Relaxed crystal structures

Ga7C (P63/mmc), relaxed in r2SCAN:
{"group": "P6_3/mmc", "cell": {"a": 3.478, "c": 26.567}, "sites": [["Ga", "2c", "1/3", "2/3", 0.25], ["Ga", "4e", 0, 0, 0.1039], ["Ga", "4f", "1/3", "2/3", 0.5346], ["Ga", "4f", "1/3", "2/3", 0.6688], ["C", "2d", "1/3", "2/3", 0.75]]}

Ga7C (C2/m), relaxed in r2SCAN:
{"group": "C2/m", "cell": {"a": 7.55, "b": 4.344, "c": 53.095, "beta": 90.17}, "sites": [["Ga", "4i", 0.1558, 0, 0.0073], ["Ga", "4i", 0.3455, 0, 0.0505], ["Ga", "4i", 0.6564, 0, 0.036], ["Ga", "4i", 0.1577, 0, 0.0937], ["Ga", "4i", 0.846, 0, 0.0792], ["Ga", "4i", 0.3476, 0, 0.1369], ["Ga", "4i", 0.6586, 0, 0.1225], ["Ga", "4i", 0.1597, 0, 0.1801], ["Ga", "4i", 0.8481, 0, 0.1657], ["Ga", "4i", 0.3493, 0, 0.2234], ["Ga", "4i", 0.6603, 0, 0.2089], ["Ga", "4i", 0.1616, 0, 0.2666], ["Ga", "4i", 0.8497, 0, 0.2522], ["Ga", "4i", 0.3493, 0, 0.31], ["Ga", "4i", 0.6599, 0, 0.2953], ["Ga", "4i", 0.1647, 0, 0.3533], ["Ga", "4i", 0.8547, 0, 0.3386], ["Ga", "4i", 0.3653, 0, 0.3962], ["Ga", "4i", 0.6752, 0, 0.3824], ["Ga", "4i", 0.1301, 0, 0.4341], ["Ga", "4i", 0.8043, 0, 0.4303], ["C", "4h", 0, 0.3333, 0.5], ["C", "8j", 0.1666, 0.1668, 0.4999]]}

Ga7C (P-1), relaxed in r2SCAN:
{"group": "P-1", "cell": {"a": 4.343, "b": 6.386, "c": 57.101, "alpha": 88.73, "beta": 91.63, "gamma": 109.68}, "sites": [["Ga", "2i", 0.0874, 0.6921, 0.0133], ["Ga", "2i", 0.5402, 0.0914, 0.0222], ["Ga", "2i", 0.1915, 0.3219, 0.0293], ["Ga", "2i", 0.6448, 0.7214, 0.0382], ["Ga", "2i", 0.8198, 0.1057, 0.0648], ["Ga", "2i", 0.2724, 0.5049, 0.0736], ["Ga", "2i", 0.9234, 0.7352, 0.0808], ["Ga", "2i", 0.3768, 0.1349, 0.0896], ["Ga", "2i", 0.5523, 0.519, 0.1163], ["Ga", "2i", 1.0045, 0.918, 0.1251], ["Ga", "2i", 0.6551, 0.1481, 0.1322], ["Ga", "2i", 0.1087, 0.5476, 0.1411], ["Ga", "2i", 0.284, 0.932, 0.1678], ["Ga", "2i", 0.7362, 0.3307, 0.1766], ["Ga", "2i", 0.3868, 0.5607, 0.1837], ["Ga", "2i", 0.8403, -0.0397, 0.1926], ["Ga", "2i", 1.0159, 0.3449, 0.2193], ["Ga", "2i", 0.4687, 0.7444, 0.2281], ["Ga", "2i", 0.1195, -0.0255, 0.2352], ["Ga", "2i", 0.5732, 0.3748, 0.2441], ["Ga", "2i", 0.749, 0.7593, 0.2708], ["Ga", "2i", 0.2013, 0.1607, 0.2795], ["Ga", "2i", 0.8525, 0.3905, 0.2867], ["Ga", "2i", 0.3068, 0.7895, 0.2958], ["Ga", "2i", 0.476, 0.1718, 0.3221], ["Ga", "2i", 0.9296, 0.5721, 0.3313], ["Ga", "2i", 0.5788, 0.8027, 0.3389], ["Ga", "2i", 1.0281, 0.1959, 0.3469], ["Ga", "2i", 0.1966, 0.5816, 0.3739], ["Ga", "2i", 0.6776, -0.024, 0.385], ["Ga", "2i", 0.3108, 0.2065, 0.3889], ["Ga", "2i", 0.7371, 0.5996, 0.3979], ["Ga", "2i", 1.1412, -0.052, 0.4264], ["Ga", "2i", 0.4033, 0.357, 0.436], ["Ga", "2i", 0.9956, 0.5425, 0.4391], ["C", "2i", 0.1659, 0.0001, 0.5], ["C", "2i", 0.7658, 0.1999, 0.5001], ["C", "2i", 0.366, 0.4, 0.5], ["C", "2i", -0.0342, 0.6002, 0.4999], ["C", "2i", 0.5658, 0.8001, 0.4999]]}

Ga7C (P2/m), relaxed in r2SCAN:
{"group": "P2/m", "cell": {"a": 4.762, "b": 4.289, "c": 59.387, "beta": 89.57}, "sites": [["Ga", "2m", 0.0804, 0, 0.02], ["Ga", "2n", 0.4162, 0.5, 0.02], ["Ga", "2m", 0.5781, 0, 0.0443], ["Ga", "2n", 0.9138, 0.5, 0.0443], ["Ga", "2n", 0.0737, 0.5, 0.0843], ["Ga", "2m", 0.4095, 0, 0.0843], ["Ga", "2n", 0.5715, 0.5, 0.1086], ["Ga", "2m", 0.9073, 0, 0.1086], ["Ga", "2m", 0.0679, 0, 0.1486], ["Ga", "2n", 0.4038, 0.5, 0.1486], ["Ga", "2m", 0.5655, 0, 0.173], ["Ga", "2n", 0.9012, 0.5, 0.173], ["Ga", "2n", 0.0625, 0.5, 0.213], ["Ga", "2m", 0.3988, 0, 0.213], ["Ga", "2n", 0.5604, 0.5, 0.2373], ["Ga", "2m", 0.8959, 0, 0.2373], ["Ga", "2m", 0.056, 0, 0.2774], ["Ga", "2n", 0.3917, 0.5, 0.2774], ["Ga", "2m", 0.5532, 0, 0.302], ["Ga", "2n", 0.8874, 0.5, 0.3017], ["Ga", "2n", 0.0426, 0.5, 0.3421], ["Ga", "2m", 0.3743, 0, 0.3418], ["Ga", "2n", 0.5488, 0.5, 0.3651], ["Ga", "2m", 0.8835, 0, 0.3687], ["Ga", "2m", 0.0455, 0, 0.4104], ["Ga", "2n", 0.336, 0.5, 0.4037], ["Ga", "2m", 0.5178, 0, 0.4401], ["Ga", "2n", 0.7976, 0.5, 0.4255], ["C", "2k", 0, 0.3343, 0.5], ["C", "2l", 0.5, 0.3343, 0.5], ["C", "4o", 0.25, 0.1657, 0.5]]}

Ga7C (P-3m1), relaxed in r2SCAN:
{"group": "P-3m1", "cell": {"a": 3.287, "c": 28.626}, "sites": [["C", "2c", 0, 0, 0.0236], ["Ga", "2d", "1/3", "2/3", 0.0568], ["Ga", "2d", "2/3", "1/3", 0.131], ["Ga", "2c", 0, 0, 0.1988], ["Ga", "2d", "1/3", "2/3", 0.2659], ["Ga", "2d", "2/3", "1/3", 0.3331], ["Ga", "2c", 0, 0, 0.3994], ["Ga", "2d", "1/3", "2/3", 0.4666]]}

Ga7C (P-1), relaxed in r2SCAN:
{"group": "P-1", "cell": {"a": 4.346, "b": 4.361, "c": 53.067, "alpha": 90.38, "beta": 89.67, "gamma": 119.84}, "sites": [["Ga", "2i", 0.3114, 0.1567, 0.0073], ["Ga", "2i", 0.6864, 0.3472, 0.0504], ["Ga", "2i", 0.3101, 0.6585, 0.0359], ["Ga", "2i", 0.3081, 0.1622, 0.0936], ["Ga", "2i", 0.6854, 0.8489, 0.0791], ["Ga", "2i", 0.6835, 0.3529, 0.1368], ["Ga", "2i", 0.3073, 0.6645, 0.1222], ["Ga", "2i", 0.3049, 0.1683, 0.1799], ["Ga", "2i", 0.6823, 0.8543, 0.1654], ["Ga", "2i", 0.68, 0.3583, 0.2231], ["Ga", "2i", 0.3035, 0.6705, 0.2085], ["Ga", "2i", 0.3015, 0.1745, 0.2663], ["Ga", "2i", 0.6784, 0.8602, 0.2518], ["Ga", "2i", 0.6734, 0.3618, 0.3096], ["Ga", "2i", 0.2955, 0.6722, 0.2948], ["Ga", "2i", 0.296, 0.1817, 0.3525], ["Ga", "2i", 0.6754, 0.8699, 0.3381], ["Ga", "2i", 0.6998, 0.3713, 0.3945], ["Ga", "2i", 0.3311, 0.6895, 0.3829], ["Ga", "2i", 0.2305, 0.2754, 0.4325], ["Ga", "2i", 0.5732, 0.9246, 0.4312], ["C", "2i", -0.0001, 0.3334, 0.5], ["C", "2i", 0.3333, 0.3333, 0.5], ["C", "2i", 0.3332, -0.0001, 0.5]]}

Ga7C (P1), relaxed in r2SCAN:
{"group": "P1", "cell": {"a": 4.351, "b": 6.383, "c": 56.6, "alpha": 89.06, "beta": 91.08, "gamma": 109.7}, "sites": [["Ga", "1a", 0.824, 0.116, 0.0034], ["Ga", "1a", 0.2768, 0.5162, 0.0123], ["Ga", "1a", 0.4496, 0.9017, 0.0392], ["Ga", "1a", 0.9015, 0.3012, 0.0481], ["Ga", "1a", 0.5514, 0.5314, 0.0553], ["Ga", "1a", 0.0038, 0.9316, 0.0642], ["Ga", "1a", 0.1762, 0.317, 0.0911], ["Ga", "1a", 0.6283, 0.7164, 0.1], ["Ga", "1a", 0.2781, 0.9465, 0.1072], ["Ga", "1a", 0.7305, 0.3465, 0.1161], ["Ga", "1a", 0.903, 0.732, 0.1429], ["Ga", "1a", 0.3553, 0.1315, 0.1519], ["Ga", "1a", 0.0053, 0.3617, 0.1591], ["Ga", "1a", 0.4573, 0.7614, 0.1679], ["Ga", "1a", 0.631, 0.1471, 0.1948], ["Ga", "1a", 0.0837, 0.5473, 0.2038], ["Ga", "1a", 0.7342, 0.7779, 0.211], ["Ga", "1a", 0.1859, 0.1776, 0.2198], ["Ga", "1a", 0.3601, 0.5629, 0.2467], ["Ga", "1a", 0.8132, -0.0362, 0.2557], ["Ga", "1a", 0.4629, 0.1937, 0.2629], ["Ga", "1a", 0.9163, 0.5943, 0.2718], ["Ga", "1a", 0.0845, -0.0207, 0.2987], ["Ga", "1a", 0.5393, 0.3788, 0.3073], ["Ga", "1a", 0.1909, 0.6104, 0.3149], ["Ga", "1a", 0.6375, 0.0064, 0.3239], ["Ga", "1a", 0.8103, 0.3908, 0.35], ["Ga", "1a", 0.2633, 0.7906, 0.3602], ["Ga", "1a", 0.9058, 0.0139, 0.3676], ["Ga", "1a", 0.3559, 0.4168, 0.3739], ["Ga", "1a", 0.5207, 0.7945, 0.4041], ["Ga", "1a", -0.0072, 0.1824, 0.4116], ["Ga", "1a", 0.62, 0.4181, 0.4148], ["Ga", "1a", 0.0766, 0.7939, 0.4326], ["Ga", "1a", 0.2912, 0.1738, 0.4534], ["Ga", "1a", -0.0931, 0.3946, 0.4548], ["Ga", "1a", 0.1742, 0.8859, 0.9962], ["Ga", "1a", 0.7228, 0.4862, 0.9873], ["Ga", "1a", 0.5495, 0.1005, 0.9604], ["Ga", "1a", 0.0965, 0.7001, 0.9515], ["Ga", "1a", 0.447, 0.4702, 0.9443], ["Ga", "1a", 0.9954, 0.0706, 0.9354], ["Ga", "1a", 0.8222, 0.6846, 0.9085], ["Ga", "1a", 0.3698, 0.2843, 0.8995], ["Ga", "1a", 0.7209, 0.0548, 0.8924], ["Ga", "1a", 0.269, 0.6556, 0.8835], ["Ga", "1a", 0.0958, 0.2697, 0.8566], ["Ga", "1a", 0.6434, 0.8699, 0.8477], ["Ga", "1a", 0.9947, 0.6404, 0.8406], ["Ga", "1a", 0.5435, 0.2412, 0.8317], ["Ga", "1a", 0.3689, 0.8549, 0.8046], ["Ga", "1a", 0.9167, 0.4546, 0.7958], ["Ga", "1a", 0.2671, 0.2248, 0.7886], ["Ga", "1a", 0.8157, 0.8248, 0.7797], ["Ga", "1a", 0.6424, 0.4384, 0.7527], ["Ga", "1a", 0.1894, 1.0368, 0.7437], ["Ga", "1a", 0.5417, 0.8084, 0.7368], ["Ga", "1a", 0.0886, 0.4083, 0.7277], ["Ga", "1a", 0.9154, 1.0234, 0.7009], ["Ga", "1a", 0.4649, 0.6229, 0.6916], ["Ga", "1a", 0.8159, 0.3922, 0.6847], ["Ga", "1a", 0.3614, 0.9946, 0.6757], ["Ga", "1a", 0.1985, 0.6106, 0.6484], ["Ga", "1a", 0.7469, 0.2052, 0.6407], ["Ga", "1a", 0.0953, 0.9805, 0.6309], ["Ga", "1a", 0.6551, 0.5832, 0.6243], ["Ga", "1a", 0.5007, 0.2075, 0.5975], ["Ga", "1a", 0.988, 0.7718, 0.5833], ["Ga", "1a", 0.3794, 0.5682, 0.5811], ["Ga", "1a", 0.9606, 0.1565, 0.5778], ["C", "1a", 0.2743, -0.0306, 0.5172], ["C", "1a", 0.8742, 0.1693, 0.5175], ["C", "1a", 0.4743, 0.3695, 0.5173], ["C", "1a", 0.0742, 0.5696, 0.5171], ["C", "1a", 0.6742, 0.7695, 0.517], ["C", "1a", 0.6057, -0.0306, 0.5172], ["C", "1a", 0.0058, 0.7697, 0.5171], ["C", "1a", 0.4059, 0.5697, 0.5171], ["C", "1a", 0.8058, 0.3697, 0.5173], ["C", "1a", 0.2061, 0.1696, 0.5174]]}

Ga7C (C2/m), relaxed in r2SCAN:
{"group": "C2/m", "cell": {"a": 12.114, "b": 4.303, "c": 56.924, "beta": 90.35}, "sites": [["Ga", "4i", 0.2649, 0, 0.0141], ["Ga", "4i", 0.0398, 0, 0.0202], ["Ga", "4i", 0.6652, 0, 0.0314], ["Ga", "4i", 0.4401, 0, 0.0375], ["Ga", "4i", 0.97, 0, 0.0657], ["Ga", "4i", 0.7449, 0, 0.0718], ["Ga", "4i", 0.3703, 0, 0.0829], ["Ga", "4i", 0.1451, 0, 0.0891], ["Ga", "4i", 0.6752, 0, 0.1173], ["Ga", "4i", 0.45, 0, 0.1234], ["Ga", "4i", 0.0754, 0, 0.1346], ["Ga", "4i", 0.8502, 0, 0.1407], ["Ga", "4i", 0.3806, 0, 0.1689], ["Ga", "4i", 0.1555, 0, 0.175], ["Ga", "4i", 0.7807, 0, 0.1863], ["Ga", "4i", 0.5555, 0, 0.1924], ["Ga", "4i", 0.0856, 0, 0.2205], ["Ga", "4i", 0.8606, 0, 0.2267], ["Ga", "4i", 0.4859, 0, 0.238], ["Ga", "4i", 0.2604, 0, 0.2442], ["Ga", "4i", 0.7924, 0, 0.2724], ["Ga", "4i", 0.5665, 0, 0.2784], ["Ga", "4i", 0.1916, 0, 0.2897], ["Ga", "4i", 0.9664, 0, 0.2963], ["Ga", "4i", 0.4966, 0, 0.3243], ["Ga", "4i", 0.2706, 0, 0.3302], ["Ga", "4i", 0.8953, 0, 0.342], ["Ga", "4i", 0.6697, 0, 0.3487], ["Ga", "4i", 0.2033, 0, 0.3766], ["Ga", "4i", 0.9755, 0, 0.3827], ["Ga", "4i", 0.601, 0, 0.395], ["Ga", "4i", 0.3682, 0, 0.4033], ["Ga", "4i", 0.9054, 0, 0.4286], ["Ga", "4i", 0.7038, 0, 0.4346], ["Ga", "4i", 0.1024, 0, 0.4399], ["C", "4h", 0, 0.334, 0.5], ["C", "8j", 0.2001, 0.334, 0.5001], ["C", "8j", 0.4, 0.3338, 0.5]]}

Ga7C (Cm), relaxed in r2SCAN:
{"group": "Cm", "cell": {"a": 12.11, "b": 4.318, "c": 56.995, "beta": 90.74}, "sites": [["Ga", "2a", 0.265, 0, 0.0141], ["Ga", "2a", 0.0404, 0, 0.0202], ["Ga", "2a", 0.6661, 0, 0.0313], ["Ga", "2a", 0.4413, 0, 0.0374], ["Ga", "2a", 0.9718, 0, 0.0655], ["Ga", "2a", 0.747, 0, 0.0717], ["Ga", "2a", 0.3729, 0, 0.0827], ["Ga", "2a", 0.1481, 0, 0.0888], ["Ga", "2a", 0.6789, 0, 0.117], ["Ga", "2a", 0.4541, 0, 0.1231], ["Ga", "2a", 0.0798, 0, 0.1342], ["Ga", "2a", 0.8552, 0, 0.1403], ["Ga", "2a", 0.3857, 0, 0.1684], ["Ga", "2a", 0.1609, 0, 0.1745], ["Ga", "2a", 0.7867, 0, 0.1857], ["Ga", "2a", 0.562, 0, 0.1918], ["Ga", "2a", 0.0928, 0, 0.2199], ["Ga", "2a", 0.8683, 0, 0.226], ["Ga", "2a", 0.4941, 0, 0.2372], ["Ga", "2a", 0.2689, 0, 0.2434], ["Ga", "2a", 0.8006, 0, 0.2714], ["Ga", "2a", 0.5758, 0, 0.2776], ["Ga", "2a", 0.2015, 0, 0.2888], ["Ga", "2a", 0.9763, 0, 0.2951], ["Ga", "2a", 0.5089, 0, 0.3232], ["Ga", "2a", 0.2835, 0, 0.3291], ["Ga", "2a", 0.9091, 0, 0.3407], ["Ga", "2a", 0.684, 0, 0.3471], ["Ga", "2a", 0.2191, 0, 0.375], ["Ga", "2a", 0.9919, 0, 0.3813], ["Ga", "2a", 0.6182, 0, 0.3927], ["Ga", "2a", 0.3904, 0, 0.4004], ["Ga", "2a", 0.914, 0, 0.4277], ["Ga", "2a", 0.704, 0, 0.434], ["Ga", "2a", 0.3393, 0, 0.4528], ["Ga", "2a", 0.1092, 0, 0.4413], ["Ga", "2a", 0.7345, 0, 0.9859], ["Ga", "2a", 0.9592, 0, 0.9798], ["Ga", "2a", 0.3335, 0, 0.9688], ["Ga", "2a", 0.5582, 0, 0.9626], ["Ga", "2a", 0.0278, 0, 0.9345], ["Ga", "2a", 0.2526, 0, 0.9284], ["Ga", "2a", 0.6268, 0, 0.9173], ["Ga", "2a", 0.8516, 0, 0.9112], ["Ga", "2a", 0.3208, 0, 0.8831], ["Ga", "2a", 0.5457, 0, 0.8769], ["Ga", "2a", 0.9199, 0, 0.8659], ["Ga", "2a", 0.1446, 0, 0.8597], ["Ga", "2a", 0.6139, 0, 0.8316], ["Ga", "2a", 0.8389, 0, 0.8255], ["Ga", "2a", 0.2131, 0, 0.8144], ["Ga", "2a", 0.4377, 0, 0.8082], ["Ga", "2a", 0.9072, 0, 0.7801], ["Ga", "2a", 0.1318, 0, 0.774], ["Ga", "2a", 0.5059, 0, 0.7628], ["Ga", "2a", 0.731, 0, 0.7568], ["Ga", "2a", 0.1999, 0, 0.7286], ["Ga", "2a", 0.4245, 0, 0.7223], ["Ga", "2a", 0.7993, 0, 0.7113], ["Ga", "2a", 0.0229, 0, 0.7054], ["Ga", "2a", 0.4906, 0, 0.6765], ["Ga", "2a", 0.7187, 0, 0.6708], ["Ga", "2a", 0.0966, 0, 0.6612], ["Ga", "2a", 0.3175, 0, 0.6517], ["Ga", "2a", 0.807, 0, 0.626], ["Ga", "2a", 0.0066, 0, 0.6215], ["Ga", "2a", 0.2674, 0, 0.5961], ["Ga", "2a", 0.6161, 0, 0.6105], ["Ga", "2a", 0.0791, 0, 0.5752], ["Ga", "2a", 0.4605, 0, 0.5794], ["C", "4b", -0.0277, 0.334, 0.513], ["C", "4b", 0.1724, 0.334, 0.5131], ["C", "4b", 0.3724, 0.334, 0.5133], ["C", "4b", 0.5723, 0.3339, 0.5129], ["C", "4b", 0.7723, 0.3339, 0.5133]]}

Ga7C (P21/c), relaxed in r2SCAN:
{"group": "P2_1/c", "cell": {"a": 59.447, "b": 4.745, "c": 4.271, "beta": 90.23}, "sites": [["Ga", "4e", 0.02, 0.0815, 0.0012], ["Ga", "4e", 0.0444, 0.5816, 0.0026], ["Ga", "4e", 0.0843, 0.0814, 0.5049], ["Ga", "4e", 0.1087, 0.5814, 0.5063], ["Ga", "4e", 0.1487, 0.0814, 0.0086], ["Ga", "4e", 0.1731, 0.5811, 0.01], ["Ga", "4e", 0.2131, 0.0813, 0.5122], ["Ga", "4e", 0.2376, 0.5808, 0.5136], ["Ga", "4e", 0.2777, 0.0811, 0.0159], ["Ga", "4e", 0.3024, 0.5804, 0.0173], ["Ga", "4e", 0.3427, 0.0793, 0.5195], ["Ga", "4e", 0.3682, 0.5804, 0.5209], ["Ga", "4e", 0.4091, 0.0758, 0.0232], ["Ga", "4e", 0.4364, 0.5917, 0.0244], ["C", "4e", 0.4999, 0.125, 0.5844], ["C", "4e", 0.4999, 0.125, 0.9156]]}
